Relaxed structures from a DFT study of the recoil ejection of F from the surface of Si0.5Ge0.5(100)-(2×1), with one H on each dimer atom, then modified (added HF: 4.9 per nm²)

They can include metastable forms, forms that only their symmetry keeps from distorting, and reference structures, such as a clean host or a free molecule. Many lattices were held, and may come from another functional. Learned potentials proposed many of the starting structures, and made any amorphous part.

A slab (6 F, 28 Ge, 30 H and 28 Si atoms), relaxed in r2SCAN with the first 32 atoms held:
92
Lattice="11.0667 0 0 0 11.0667 0 0 0 27" pbc="T T F"
H 3.598 0.842 2.015
H 9.121 0.841 2.006
H 4.704 1.916 2.02
H 10.257 1.954 2.036
H 0.807 3.582 2.037
H 6.372 3.599 2.017
H 1.93 4.685 2.029
H 7.483 4.721 2.046
H 9.133 6.326 2.044
H 3.584 6.371 2
H 4.724 7.489 2.036
H 10.237 7.505 2.044
H 0.831 9.102 2.049
H 6.342 9.119 2.042
H 1.928 10.234 2.017
H 7.467 10.225 2.018
Ge 2.767 0 2.959
Ge 8.3 0 2.959
Si 0 2.767 2.959
Ge 5.533 2.767 2.959
Ge 2.767 5.533 2.959
Si 8.3 5.533 2.959
Si 0 8.3 2.959
Si 5.533 8.3 2.959
Si 1.383 1.383 4.343
Ge 6.917 1.383 4.343
Si 4.15 4.15 4.343
Ge 9.683 4.15 4.343
Si 1.383 6.917 4.343
Si 6.917 6.917 4.343
Ge 4.15 9.683 4.343
Ge 9.683 9.683 4.343
Si 2.748 2.788 5.688
Ge 5.557 5.492 5.728
Si 0.025 5.561 5.712
Si 8.292 8.259 5.69
Si 5.526 11.065 5.709
Ge 0.044 0.018 5.772
Ge 8.294 2.786 5.783
Ge 2.704 8.313 5.754
Si 1.369 4.166 7.043
Ge 6.889 9.627 7.049
Ge 4.137 1.379 7.086
Si 9.721 1.422 7.096
Ge 4.115 6.878 7.105
Ge 9.672 6.912 7.143
Si 6.926 4.161 7.195
Si 1.406 9.712 7.215
Ge 8.319 0.008 8.379
Si 11.041 2.858 8.384
Si 5.524 8.211 8.447
Ge 2.707 5.505 8.534
Si 2.919 10.975 8.529
Ge 5.529 2.751 8.56
Si 8.272 5.532 8.56
Ge 11.033 8.373 8.61
H 0.858 2.052 9.262
H 2.153 0.705 9.518
Si 6.862 6.909 9.844
Si 4.299 9.6 9.85
Ge 6.936 1.274 9.923
Ge 9.628 4.053 9.879
Si 9.613 9.824 9.917
Ge 4.141 4.164 9.961
Ge 1.425 6.996 9.981
H 3.246 3.267 10.84
H 10.478 4.886 10.851
H 0.604 6.176 10.988
Ge 7.807 8.754 11.07
Si 6.05 10.482 11.128
Ge 8.718 2.244 11.226
H 0.617 0.888 11.269
Si 5.657 5.473 11.26
Ge 2.755 8.521 11.286
Si 10.296 0.414 11.458
H 1.796 9.6 11.828
H 6.642 4.545 11.871
H 4.974 6.221 12.343
H 3.414 7.843 12.496
F 2.718 1.32 12.621
H 8.271 2.751 12.611
H 10.168 10.938 12.838
F 10.085 7.621 13.147
Si 8.549 8.027 13.19
F 4.496 3.009 13.332
Ge 5.586 10.977 13.412
Si 3.919 1.557 13.635
F 7.775 6.729 13.682
H 6.845 0.459 14.094
H 5.111 9.729 14.167
F 8.396 9.099 14.351
F 3.265 1.628 15.076
